Relaxed structures from a DFT study of an O vacancy near the interface of amorphous HfO2 on amorphous SiO2

They can include metastable forms and reference structures, such as a clean host or a free molecule. Learned potentials proposed many of the starting structures, and made any amorphous part.

A reaction's end (H2Hf40O149Si35, charge +2), relaxed in r2SCAN:
226
Lattice="11 0 0 0 11 0 0 0 24.3671" pbc="T T T"
O 7.051 3.662 0.093
Hf 8.035 7.325 0.139
Si 8.019 2.352 0.175
Hf 3.335 10.736 0.221
O 1.205 3.264 0.586
O 0.871 8.713 0.687
O 7.058 1.225 0.908
Hf 4.338 7.572 0.868
O 9.316 2.76 1.118
Hf 10.606 4.581 1.152
O 6.244 8.012 1.168
O 1.68 0.25 1.331
O 9.062 8.696 1.386
Hf 7.258 10.062 1.387
Hf 10.842 10.412 1.461
O 8.72 5.843 1.557
O 4.032 0.877 1.869
O 3.51 9.283 1.863
Hf 2.285 2.103 2.048
O 8.975 0.083 2.084
O 0.643 5.837 2.306
O 4.153 3.378 2.503
O 3.441 6.698 2.466
Hf 5.654 1.955 2.675
O 5.889 10.764 2.913
O 0.114 1.297 2.963
O 7.378 2.984 3.006
Hf 9.211 1.842 3.122
O 0.162 9.104 3.074
Hf 7.914 4.944 3.235
Hf 1.62 7.599 3.2
O 7.469 8.968 3.194
O 9.81 4.065 3.271
O 1.487 3.404 3.414
Hf 9.324 8.211 3.371
Hf 3.748 10.447 3.488
Hf 4.018 5.09 3.655
O 5.992 5.47 3.656
O 2.56 0.996 3.91
Hf 0.378 4.933 4.347
O 8.352 6.617 4.394
O 10.884 7.056 4.413
O 2.778 8.741 4.439
O 8.09 0.509 4.487
O 5.306 1.708 4.591
O 2.176 5.959 4.577
Hf 6.74 9.961 4.676
Hf 1.16 1.932 4.997
O 9.995 2.205 5.226
O 4.773 10.136 5.173
O 3.899 3.894 5.318
O 9.126 9.124 5.298
O 7.626 4.355 5.512
O 6.174 8.12 5.464
O 4.468 6.291 5.552
Hf 6.535 6.159 5.736
O 0.39 0.084 5.778
O 1.287 3.837 5.829
Hf 9.386 0.238 6.003
O 10.132 5.196 6.069
Hf 4.125 8.361 6.081
Hf 9.824 7.199 6.209
Hf 4.49 2.221 6.328
O 2.497 1.657 6.615
Hf 9.023 3.483 6.642
Hf 2.762 5.16 6.562
O 8.192 1.579 7.048
H 7.396 9.957 7.018
O 8.04 6.796 7.07
O 0.461 7.98 7.097
H 6.712 9.651 7.205
O 2.804 9.783 7.305
O 3.171 7.037 7.432
Hf 0.842 9.989 7.408
O 5.092 0.551 7.457
O 5.894 2.999 7.646
O 9.715 10.344 7.768
O 3.418 3.737 7.948
O 5.126 8.798 7.854
O 10.938 3.011 7.99
O 1.263 5.475 8.016
O 5.828 5.82 8.067
Hf 6.703 1.245 8.474
Hf 1.834 2.278 8.483
O 8.723 4.203 8.522
O 0.854 0.509 8.744
Hf 1.713 7.353 8.807
Hf 4.065 10.37 8.901
Hf 7.803 6.091 8.973
Hf 10.813 4.621 9.21
O 9.809 6.497 9.203
Hf 5.061 4.128 9.264
Hf 4.92 7.418 9.321
O 3.401 1.312 9.42
O 0.474 8.941 9.465
O 3.212 8.541 9.605
O 6.132 10.54 9.607
O 8.471 1.348 9.693
O 6.964 7.701 9.744
Hf 10.013 10.974 9.753
O 3.771 5.852 9.906
O 5.991 2.328 10.094
O 1.371 3.526 10.235
O 6.829 4.77 10.258
O 1.066 6.278 10.495
O 9.082 9.354 10.604
Hf 7.981 3.118 10.696
Hf 10.419 7.739 10.839
O 9.864 3.8 10.937
O 3.962 3.678 11.008
Hf 7.074 9.398 11.032
O 10.814 0.918 11.216
O 5.137 8.365 11.247
O 3.894 10.61 11.215
Hf 4.151 1.69 11.399
Hf 2.574 5.1 11.487
O 8.961 6.71 11.813
Hf 0.279 2.651 11.924
O 7.405 10.982 12.121
Si 4.192 9.336 12.173
O 2.354 1.906 12.325
O 7.819 2.539 12.517
O 0.355 7.959 12.517
O 5.422 1.57 12.864
O 1.082 4.378 12.961
O 3.501 5.955 12.983
O 7.279 8.251 12.955
O 2.949 8.725 12.992
Si 6.998 1.233 13.059
Si 8.411 7.08 13.274
O 5.26 9.775 13.348
O 0.338 1.957 13.795
Si 1.861 1.46 13.857
O 2.015 10.892 13.978
O 7.735 5.868 14.088
Si 0.08 7.66 14.079
Si 6.181 8.703 14.141
O 9.691 4.208 14.224
O 9.474 7.816 14.252
Si 0.281 4.616 14.424
Si 4.341 6.072 14.361
O 5.378 7.341 14.382
Si 2.334 9.382 14.364
O 7.423 0.925 14.579
O 5.083 4.641 14.569
O 0.481 6.2 14.597
O 2.828 2.217 14.874
O 0.979 8.705 14.9
Si 8.429 4.792 15.104
O 7.063 9.402 15.293
O 3.423 9.324 15.549
O 7.246 3.84 15.701
O 3.484 6.324 15.725
O 0.736 3.936 15.809
Si 7.672 10.874 15.764
Si 5.627 3.939 15.94
O 4.973 2.482 16.248
O 9.219 10.931 16.267
Si 3.422 2.035 16.373
O 9.152 5.497 16.363
O 0.317 1.478 16.84
O 3.105 0.541 16.867
Si 3.365 9.969 17.037
O 6.827 0.3 17.059
Si 0.915 2.989 17.111
O 5.093 4.856 17.184
Si 4.214 6.234 17.184
O 2.52 2.958 17.356
O 5.323 7.386 17.432
Si 10.029 0.691 17.465
O 4.761 9.866 17.756
Si 8.955 5.757 17.943
O 2.36 9.105 17.96
O 9.16 1.842 18.237
O 7.647 6.611 18.166
Si 6.167 10.408 18.212
O 3.096 6.506 18.324
O 0.174 3.517 18.456
O 10.228 6.566 18.502
Si 6.455 7.553 18.58
O 7.014 9.075 18.575
O 10.416 10.628 18.634
O 8.719 4.375 18.738
Si 9.7 3.146 19.049
Si 2.602 7.901 19.032
O 5.973 0.326 19.504
O 1.231 7.626 19.779
Si 10.689 7.241 19.886
O 5.919 7.109 20.05
Si 9.896 10.213 20.119
O 3.662 8.378 20.181
O 9.869 8.602 20.227
O 8.421 10.79 20.418
Si 7.025 0.543 20.686
O 9.692 2.914 20.668
O 7.218 2.125 20.838
O 10.5 6.167 21.1
Si 4.731 7.537 21.063
O 10.871 10.864 21.25
Si 8.391 2.882 21.635
O 3.952 6.257 21.685
O 7.83 4.342 22.039
O 6.342 10.969 22.026
O 5.407 8.472 22.237
O 0.971 1.847 22.642
Si 0.395 0.314 22.695
O 5.2 4.192 22.682
Si 10.649 6.558 22.663
O 1.008 7.496 22.705
O 2.585 4.093 22.769
Si 3.875 5.12 22.851
O 8.61 2.067 23.048
Si 6.142 9.711 22.974
O 1.702 10.27 23.029
O 9.396 7.42 23.135
Si 6.684 4.602 23.163
Si 1.964 2.795 23.517
O 6.747 6.128 23.612
Si 1.584 8.664 23.618
O 10.741 5.31 23.717
O 7.521 9.319 23.751
O 10.44 0.025 23.949
O 3.196 8.609 23.85
O 3.088 1.802 24.153
O 3.905 5.896 24.267
O 5.296 10.26 24.276

A reaction's end (H2Hf40O149Si35, charge +2), relaxed in r2SCAN:
226
Lattice="11 0 0 0 11 0 0 0 24.3671" pbc="T T T"
O 3.888 5.848 0.02
Hf 7.999 7.398 0.021
Si 8.027 2.326 0.199
O 7.06 3.672 0.209
Hf 3.231 10.713 0.315
O 0.812 8.582 0.522
O 1.113 3.257 0.567
O 7.088 1.177 0.939
Hf 4.32 7.566 0.944
Hf 10.603 4.668 1.047
O 9.328 2.78 1.095
O 8.727 5.772 1.193
O 6.24 8.073 1.268
Hf 10.794 10.174 1.265
O 9.021 8.619 1.428
O 1.481 0.238 1.461
Hf 7.339 10.05 1.527
O 3.92 0.827 1.945
O 3.39 9.251 1.907
O 9.176 0.151 2.061
Hf 2.25 2.191 2.113
O 0.47 5.997 2.289
O 4.271 3.254 2.431
O 3.386 6.709 2.516
Hf 5.681 1.856 2.672
Hf 7.775 4.88 2.74
O 5.837 10.707 2.859
O 7.41 2.896 3.003
O 0.139 9.021 3.046
Hf 9.286 1.91 3.15
O 1.96 3.962 3.106
O 0.315 1.934 3.205
O 9.721 4.164 3.167
Hf 1.627 7.586 3.31
O 5.907 5.362 3.405
Hf 9.349 8.094 3.45
O 7.701 9.204 3.423
Hf 3.823 4.936 3.549
Hf 3.579 10.453 3.544
O 8.181 6.474 3.949
O 2.552 1.119 4.025
Hf 0.344 4.927 4.233
O 8.185 0.564 4.426
O 2.692 8.786 4.522
O 5.446 1.578 4.643
O 2.132 6.013 4.646
O 10.859 6.988 4.587
Hf 6.595 10.222 4.761
Hf 1.066 1.861 5.184
O 4.622 10.187 5.196
O 9.885 2.256 5.321
O 3.937 3.898 5.327
Hf 6.563 6.211 5.327
O 6.229 8.28 5.434
O 4.522 6.357 5.463
O 1.3 3.799 5.646
O 7.327 4.345 5.613
O 9.246 8.736 5.587
O 0.254 0.086 5.836
H 8.34 8.659 5.942
O 10.068 5.033 5.957
Hf 4.176 8.373 6.128
Hf 9.195 0.36 6.163
Hf 4.5 2.2 6.323
Hf 2.763 5.189 6.52
H 7.504 10.386 6.512
Hf 8.807 3.571 6.586
Hf 10.078 6.931 6.588
O 2.519 1.662 6.719
O 8.038 6.676 6.904
O 0.628 8.093 7.138
O 8.106 1.704 7.159
O 3.221 7.006 7.446
O 2.797 9.838 7.356
O 5.104 0.541 7.455
Hf 0.821 10.065 7.482
O 5.785 2.994 7.723
O 1.075 5.618 7.775
O 5.108 8.802 7.893
O 9.721 10.433 7.887
O 0.074 3.022 8.027
O 3.325 3.846 8.008
O 5.74 5.84 8.234
O 8.765 4.242 8.518
Hf 6.653 1.248 8.558
Hf 1.892 2.291 8.601
Hf 1.763 7.386 8.813
O 0.902 0.523 8.896
Hf 7.721 6.095 8.87
O 9.805 6.606 8.909
Hf 4.057 10.384 8.915
Hf 10.826 4.626 9.173
Hf 5.022 4.161 9.309
Hf 4.921 7.447 9.365
O 3.505 1.361 9.475
O 0.493 8.94 9.505
O 3.21 8.587 9.642
O 6.133 10.543 9.634
O 8.463 1.372 9.745
O 6.99 7.724 9.724
Hf 10.02 0.022 9.852
O 3.668 5.933 9.96
O 5.994 2.352 10.176
O 1.387 3.576 10.289
O 6.851 4.77 10.251
O 0.978 6.219 10.372
Hf 7.996 3.146 10.733
O 9.108 9.371 10.657
Hf 10.395 7.71 10.756
O 9.875 3.861 10.932
Hf 7.089 9.402 11.032
O 3.966 3.741 11.083
O 10.772 0.993 11.331
O 5.147 8.399 11.277
O 3.93 10.66 11.277
Hf 4.185 1.731 11.465
Hf 2.574 5.152 11.534
O 8.89 6.67 11.65
Hf 0.279 2.736 11.972
Si 4.205 9.367 12.212
O 7.387 10.968 12.167
O 2.36 1.967 12.358
O 0.371 7.761 12.432
O 7.857 2.535 12.551
O 5.449 1.598 12.934
O 7.249 8.2 12.911
O 1.098 4.447 13.015
O 3.522 6.002 13.04
O 2.908 8.771 12.957
Si 7.023 1.239 13.1
Si 8.366 6.996 13.135
O 5.252 9.748 13.427
Si 1.87 1.516 13.886
O 0.366 2.068 13.861
O 7.712 5.758 13.928
Si 0.054 7.599 14.008
O 1.968 10.942 13.964
O 9.441 7.71 14.109
Si 6.23 8.686 14.159
O 9.729 4.217 14.275
Si 2.245 9.418 14.31
Si 4.365 6.085 14.42
Si 0.313 4.632 14.497
O 5.44 7.33 14.483
O 7.443 0.935 14.623
O 5.075 4.632 14.608
O 0.496 6.22 14.69
O 0.853 8.763 14.763
O 2.869 2.211 14.917
Si 8.41 4.801 15.058
O 7.19 9.392 15.25
O 3.293 9.303 15.515
O 7.262 3.832 15.689
Si 7.819 10.848 15.741
O 3.515 6.325 15.794
O 0.768 3.982 15.898
Si 5.649 3.918 15.959
O 9.399 10.966 16.125
O 5.03 2.446 16.275
O 9.027 5.64 16.291
Si 3.472 2.018 16.41
O 3.147 0.532 16.923
O 0.428 1.494 16.856
Si 3.456 9.958 16.978
O 7.15 0.201 17.157
Si 0.995 3.004 17.172
O 5.124 4.824 17.218
Si 4.221 6.186 17.258
Si 10.113 0.699 17.403
O 2.602 2.973 17.392
O 4.989 9.882 17.354
O 5.305 7.34 17.593
Si 8.958 5.785 17.894
O 2.583 9.111 18.029
O 9.245 1.839 18.195
Si 6.251 10.356 18.172
O 7.663 6.582 18.31
O 3.083 6.442 18.388
O 10.256 6.596 18.395
O 0.26 3.484 18.54
O 8.799 4.361 18.624
O 10.426 10.594 18.555
Si 6.446 7.485 18.728
O 6.955 9.017 18.743
Si 9.744 3.138 19.036
Si 2.658 7.872 19.073
O 5.933 0.301 19.431
O 1.214 7.706 19.708
Si 10.681 7.276 19.79
Si 9.887 10.22 20.04
O 5.933 7.005 20.193
O 9.825 8.61 20.153
O 3.683 8.301 20.272
O 8.428 10.847 20.348
Si 6.99 0.53 20.621
O 9.62 2.931 20.659
O 7.152 2.118 20.812
O 10.471 6.187 20.992
O 10.91 10.846 21.148
Si 4.744 7.479 21.181
Si 8.318 2.871 21.625
O 3.951 6.217 21.815
O 6.335 10.927 21.96
O 7.767 4.32 22.095
O 5.43 8.441 22.325
Si 10.662 6.58 22.549
O 1.025 7.517 22.521
Si 0.402 0.27 22.612
O 0.959 1.809 22.618
O 2.572 4.051 22.828
O 5.172 4.127 22.815
O 8.528 2.051 23.043
Si 3.854 5.073 22.969
Si 6.08 9.765 23.007
O 1.721 10.249 23.002
O 9.401 7.432 23.06
Si 6.653 4.585 23.247
Si 1.902 2.76 23.546
Si 1.618 8.611 23.505
O 10.827 5.346 23.598
O 6.675 6.128 23.652
O 7.46 9.406 23.827
O 10.396 10.921 23.808
O 3.193 8.547 23.873
O 5.144 10.343 24.208
O 2.985 1.77 24.255

A reaction's end (H2Hf40O149Si35, charge +2), relaxed in r2SCAN:
226
Lattice="11 0 0 0 11 0 0 0 24.3671" pbc="T T T"
O 7.069 3.637 0.098
Hf 8.015 7.33 0.106
Si 8.065 2.345 0.172
Hf 3.271 10.739 0.29
O 0.847 8.621 0.54
O 1.167 3.29 0.573
O 7.134 1.191 0.916
Hf 4.321 7.572 0.907
O 9.356 2.776 1.106
Hf 10.604 4.651 1.119
O 6.232 8.027 1.176
Hf 10.813 10.23 1.244
O 1.54 0.27 1.369
O 9.068 8.706 1.364
Hf 7.301 10.069 1.402
O 8.693 5.82 1.473
O 3.982 0.858 1.91
O 3.413 9.273 1.906
O 9.153 0.121 2.103
Hf 2.282 2.187 2.083
O 0.573 5.96 2.285
O 4.297 3.326 2.405
O 3.421 6.699 2.498
Hf 5.709 1.919 2.676
O 5.874 10.734 2.89
O 7.454 2.934 3.012
O 0.191 9.096 3.003
O 0.317 1.823 3.117
Hf 9.3 1.897 3.121
O 1.954 3.871 3.222
O 9.831 4.123 3.246
Hf 7.874 4.942 3.164
Hf 1.653 7.636 3.242
O 7.52 9.009 3.191
Hf 9.357 8.229 3.397
Hf 3.711 10.48 3.527
Hf 3.851 4.955 3.579
O 5.952 5.396 3.606
O 2.579 1.077 3.97
Hf 0.397 4.989 4.29
O 8.326 6.606 4.307
O 8.107 0.488 4.474
O 10.871 7.085 4.452
O 2.751 8.806 4.492
O 5.336 1.697 4.594
O 2.145 6.056 4.654
Hf 6.722 9.98 4.666
Hf 1.125 1.88 5.098
O 4.764 10.159 5.186
O 9.954 2.176 5.265
O 3.922 3.909 5.336
O 9.148 9.1 5.319
O 6.162 8.134 5.414
O 7.608 4.346 5.478
Hf 6.498 6.152 5.607
O 4.456 6.312 5.552
O 1.284 3.812 5.705
O 0.366 0.08 5.823
Hf 9.345 0.234 6.037
O 10.133 5.184 6.046
Hf 4.125 8.362 6.087
Hf 9.823 7.18 6.247
Hf 4.493 2.22 6.329
Hf 8.991 3.499 6.614
Hf 2.771 5.184 6.552
O 2.513 1.653 6.67
O 7.993 6.752 7.014
H 7.36 9.958 6.984
O 8.158 1.578 7.059
O 0.465 7.969 7.12
H 6.682 9.639 7.188
O 2.784 9.789 7.329
O 5.085 0.557 7.466
O 3.193 7.034 7.458
Hf 0.819 9.968 7.468
O 5.877 3.006 7.656
O 5.127 8.807 7.85
O 9.693 10.337 7.803
O 10.967 3.016 7.966
O 3.398 3.751 7.959
O 1.258 5.474 7.985
O 5.781 5.814 8.116
Hf 6.685 1.256 8.492
Hf 1.839 2.276 8.527
O 8.72 4.199 8.508
O 0.833 0.512 8.785
Hf 1.726 7.333 8.823
Hf 7.771 6.084 8.931
Hf 4.06 10.372 8.908
O 9.79 6.509 9.143
Hf 10.804 4.622 9.187
Hf 5.037 4.137 9.27
Hf 4.912 7.418 9.318
O 3.408 1.312 9.441
O 0.484 8.925 9.471
O 3.211 8.552 9.613
O 6.132 10.539 9.608
O 8.46 1.368 9.703
O 6.963 7.705 9.725
Hf 9.986 0 9.781
O 3.725 5.875 9.923
O 5.979 2.338 10.11
O 1.357 3.528 10.245
O 6.824 4.776 10.258
O 1.027 6.252 10.478
O 9.079 9.357 10.608
Hf 7.971 3.137 10.705
Hf 10.397 7.725 10.815
O 9.857 3.816 10.927
O 3.949 3.691 11.023
Hf 7.068 9.39 11.027
O 5.136 8.364 11.249
O 3.902 10.616 11.224
O 10.786 0.929 11.253
Hf 4.146 1.698 11.413
Hf 2.561 5.106 11.5
O 8.935 6.701 11.782
Hf 0.261 2.669 11.936
O 7.394 10.977 12.121
Si 4.189 9.335 12.174
O 2.339 1.913 12.326
O 7.818 2.539 12.522
O 0.342 7.923 12.494
O 5.418 1.575 12.874
O 7.266 8.24 12.948
O 1.079 4.386 12.97
O 3.494 5.961 12.997
O 2.933 8.729 12.977
Si 6.993 1.232 13.057
Si 8.393 7.062 13.248
O 5.25 9.766 13.359
O 0.334 1.977 13.81
Si 1.852 1.466 13.857
O 1.999 10.896 13.97
O 7.722 5.84 14.051
Si 0.065 7.649 14.06
Si 6.179 8.697 14.143
O 9.695 4.203 14.223
O 9.457 7.793 14.227
Si 2.312 9.384 14.347
Si 0.282 4.618 14.434
Si 4.34 6.068 14.371
O 5.382 7.334 14.4
O 7.404 0.926 14.581
O 5.077 4.632 14.57
O 0.476 6.203 14.608
O 2.832 2.209 14.873
O 0.95 8.713 14.871
Si 8.419 4.782 15.083
O 7.072 9.4 15.287
O 3.398 9.313 15.533
O 7.245 3.823 15.685
O 3.487 6.313 15.74
Si 7.693 10.869 15.749
O 0.742 3.949 15.821
Si 5.629 3.922 15.933
O 4.984 2.461 16.242
O 9.255 10.946 16.198
O 9.12 5.514 16.338
Si 3.43 2.022 16.369
O 0.343 1.48 16.822
O 3.105 0.53 16.868
Si 3.383 9.958 17.019
O 6.906 0.282 17.085
Si 0.936 2.988 17.111
O 5.102 4.836 17.184
Si 4.218 6.211 17.197
Si 10.046 0.689 17.419
O 2.54 2.955 17.352
O 5.32 7.367 17.46
O 4.811 9.867 17.675
Si 8.95 5.748 17.923
O 2.404 9.092 17.966
O 9.186 1.832 18.214
O 7.641 6.581 18.199
Si 6.196 10.389 18.206
O 3.1 6.477 18.338
O 0.199 3.503 18.463
O 10.228 6.566 18.457
Si 6.453 7.53 18.606
O 7.018 9.049 18.598
O 10.402 10.595 18.565
O 8.739 4.357 18.707
Si 9.718 3.133 19.034
Si 2.613 7.88 19.032
O 5.98 0.296 19.503
O 1.222 7.616 19.745
Si 10.678 7.24 19.844
O 5.918 7.091 20.078
Si 9.909 10.211 20.064
O 3.656 8.353 20.198
O 9.865 8.603 20.191
O 8.448 10.802 20.414
Si 7.036 0.53 20.681
O 9.695 2.906 20.655
O 7.222 2.115 20.828
O 10.454 6.173 21.059
Si 4.733 7.528 21.088
O 10.949 10.871 21.134
Si 8.396 2.872 21.623
O 3.96 6.252 21.725
O 7.828 4.326 22.037
O 6.355 10.973 22.029
O 5.408 8.481 22.245
Si 0.426 0.302 22.601
O 0.986 1.839 22.622
Si 10.647 6.581 22.612
O 1.03 7.495 22.573
O 5.199 4.171 22.711
O 2.592 4.085 22.793
Si 3.882 5.11 22.886
O 8.631 2.063 23.038
Si 6.104 9.737 22.993
O 1.731 10.265 22.985
O 9.409 7.45 23.127
Si 6.69 4.579 23.17
Si 1.942 2.796 23.534
Si 1.627 8.634 23.506
O 6.751 6.113 23.595
O 10.763 5.344 23.673
O 7.488 9.343 23.775
O 10.406 10.956 23.788
O 3.21 8.592 23.852
O 3.042 1.802 24.214
O 3.92 5.89 24.303
O 5.232 10.293 24.27

A reaction's end (H2Hf40O149Si35, charge +2), relaxed in r2SCAN:
226
Lattice="11 0 0 0 11 0 0 0 24.3671" pbc="T T T"
O 7.191 3.816 0.137
Hf 8.043 7.467 0.114
Si 8.056 2.431 0.201
Hf 3.356 10.729 0.246
O 1.363 3.243 0.515
O 0.97 8.742 0.764
O 7.027 1.348 0.916
Hf 4.364 7.586 0.891
O 9.384 2.797 1.118
O 6.24 8.107 1.132
Hf 10.85 4.436 1.198
O 1.696 0.341 1.31
O 9.114 8.883 1.272
Hf 7.267 10.161 1.373
Hf 10.831 10.482 1.497
O 4.087 0.898 1.89
O 8.626 6.329 1.852
O 3.566 9.336 1.897
O 8.955 0.212 1.993
Hf 2.397 2.141 2.038
O 0.686 5.898 2.27
O 4.167 3.409 2.514
O 3.435 6.742 2.475
Hf 5.687 1.98 2.717
O 0.064 1.225 3.036
O 7.372 3.057 3.017
O 5.925 10.784 2.96
Hf 9.18 1.885 3.137
O 7.533 8.982 3.123
O 0.092 9.107 3.05
O 9.792 4.166 3.2
Hf 1.585 7.665 3.171
Hf 9.283 8.052 3.152
O 1.371 3.435 3.255
Hf 7.886 5.034 3.286
Hf 3.818 10.494 3.525
Hf 4.005 5.152 3.653
O 5.96 5.517 3.678
O 2.564 1.033 3.897
Hf 0.354 4.986 4.327
O 8.092 0.559 4.389
O 10.855 7.072 4.359
O 2.797 8.79 4.435
O 8.297 6.639 4.499
O 5.237 1.714 4.618
O 2.153 5.995 4.577
Hf 6.849 9.882 4.715
Hf 1.066 1.904 4.926
O 9.933 2.269 5.195
O 3.827 3.911 5.276
O 9.039 9.097 5.258
O 4.833 10.139 5.255
O 7.595 4.366 5.524
O 6.142 8.087 5.487
O 4.432 6.268 5.587
O 0.27 0.117 5.737
O 1.25 3.821 5.739
Hf 6.512 6.143 5.823
Hf 9.201 0.274 6.04
O 10.123 5.253 6.027
Hf 9.724 7.303 6.124
Hf 4.094 8.319 6.091
Hf 4.375 2.307 6.306
O 2.424 1.638 6.59
Hf 9.069 3.558 6.619
Hf 2.689 5.166 6.553
H 7.358 10.523 6.591
H 5.005 10.841 6.554
O 8.217 1.716 7.096
O 8.038 6.781 7.128
O 0.387 8.018 7.077
O 2.749 9.75 7.323
Hf 0.777 10.029 7.308
O 4.979 0.458 7.351
O 3.103 7.025 7.436
O 5.815 2.877 7.646
O 9.707 10.338 7.776
O 3.381 3.722 7.905
O 5.037 8.757 7.885
O 10.967 3.02 7.974
O 1.205 5.483 7.996
O 5.821 5.767 8.05
Hf 6.73 1.139 8.418
Hf 1.807 2.228 8.478
O 8.748 4.192 8.535
O 0.865 0.46 8.74
Hf 1.606 7.372 8.764
Hf 7.806 6.052 9.004
Hf 3.959 10.261 8.972
Hf 10.81 4.597 9.239
Hf 5.058 4.052 9.264
O 9.794 6.458 9.287
Hf 4.882 7.352 9.32
O 3.433 1.264 9.38
O 0.392 8.94 9.516
O 3.134 8.462 9.64
O 6.058 10.492 9.571
O 8.432 1.227 9.658
O 6.909 7.629 9.778
Hf 10.033 10.834 9.758
O 3.8 5.763 9.913
O 6.003 2.239 10.055
O 1.375 3.49 10.238
O 6.818 4.681 10.233
O 1.073 6.255 10.488
Hf 7.987 3.022 10.644
O 9.033 9.269 10.642
O 9.86 3.733 10.933
Hf 10.403 7.685 10.902
O 3.96 3.607 10.999
Hf 7.024 9.357 11.016
O 10.775 0.887 11.187
O 5.085 8.331 11.242
O 3.816 10.55 11.229
Hf 4.154 1.632 11.381
Hf 2.568 5.053 11.473
Hf 0.278 2.596 11.921
O 8.973 6.642 11.889
O 7.365 10.943 12.09
Si 4.152 9.285 12.194
O 2.354 1.851 12.32
O 7.814 2.493 12.478
O 0.365 7.939 12.56
O 5.412 1.534 12.856
Si 6.991 1.198 13.033
O 1.052 4.344 12.954
O 3.486 5.897 12.982
O 7.267 8.216 12.952
O 2.944 8.663 13.05
Si 8.406 7.065 13.327
O 5.245 9.747 13.336
O 0.338 1.896 13.788
Si 1.866 1.413 13.857
O 2.029 10.846 14
Si 0.076 7.641 14.119
Si 6.164 8.672 14.13
O 9.662 4.187 14.24
O 7.727 5.884 14.18
O 9.471 7.826 14.287
Si 0.257 4.586 14.417
Si 4.324 6.04 14.361
O 5.351 7.317 14.361
Si 2.341 9.342 14.417
O 7.446 0.888 14.543
O 5.081 4.62 14.584
O 0.457 6.168 14.612
O 2.825 2.182 14.873
O 0.986 8.668 14.956
Si 8.427 4.773 15.152
O 7.049 9.37 15.279
O 3.436 9.301 15.601
O 7.238 3.821 15.738
O 3.474 6.307 15.728
Si 7.645 10.847 15.746
O 0.723 3.887 15.787
Si 5.619 3.931 15.963
O 4.955 2.48 16.27
O 9.17 10.903 16.307
Si 3.408 2.02 16.379
O 9.176 5.442 16.417
O 3.106 0.526 16.883
O 0.286 1.443 16.854
O 6.729 0.294 16.983
Si 0.889 2.958 17.102
Si 3.354 9.957 17.086
O 5.088 4.86 17.2
Si 4.217 6.242 17.183
O 2.492 2.933 17.355
O 5.333 7.396 17.403
Si 10.002 0.658 17.492
O 4.718 9.859 17.874
Si 8.949 5.727 17.99
O 2.324 9.1 17.99
O 7.648 6.606 18.162
Si 6.158 10.422 18.197
O 9.143 1.811 18.276
O 3.111 6.521 18.333
O 0.146 3.507 18.437
Si 6.467 7.577 18.549
O 7.039 9.097 18.514
O 10.214 6.522 18.582
O 10.396 10.589 18.653
O 8.69 4.348 18.786
Si 9.693 3.125 19.068
Si 2.593 7.896 19.058
O 6.047 0.378 19.466
O 1.235 7.59 19.817
O 5.933 7.174 20.03
Si 10.695 7.207 19.954
O 3.644 8.384 20.208
Si 9.909 10.186 20.153
O 9.879 8.575 20.283
O 8.442 10.776 20.477
Si 7.061 0.578 20.679
O 9.743 2.904 20.689
O 7.272 2.158 20.829
Si 4.755 7.576 21.063
O 10.546 6.138 21.18
O 10.916 10.845 21.251
Si 8.435 2.905 21.649
O 4.031 6.271 21.699
O 6.312 0.037 21.996
O 7.908 4.383 22.033
O 5.419 8.533 22.221
O 1.084 1.811 22.605
Si 0.456 0.293 22.692
O 2.699 4.076 22.726
O 5.305 4.22 22.71
Si 10.705 6.514 22.745
O 1.085 7.42 22.812
Si 3.967 5.131 22.858
Si 6.138 9.783 22.953
O 1.738 10.227 23.039
O 8.608 2.099 23.071
Si 6.783 4.68 23.166
O 9.485 7.426 23.196
Si 2.111 2.749 23.442
O 6.819 6.215 23.572
Si 1.631 8.642 23.673
O 7.532 9.402 23.708
O 10.743 5.261 23.806
O 10.499 0.053 23.948
O 3.252 8.609 23.877
O 3.227 1.772 24.095
O 3.968 5.893 24.284
O 5.321 10.343 24.265
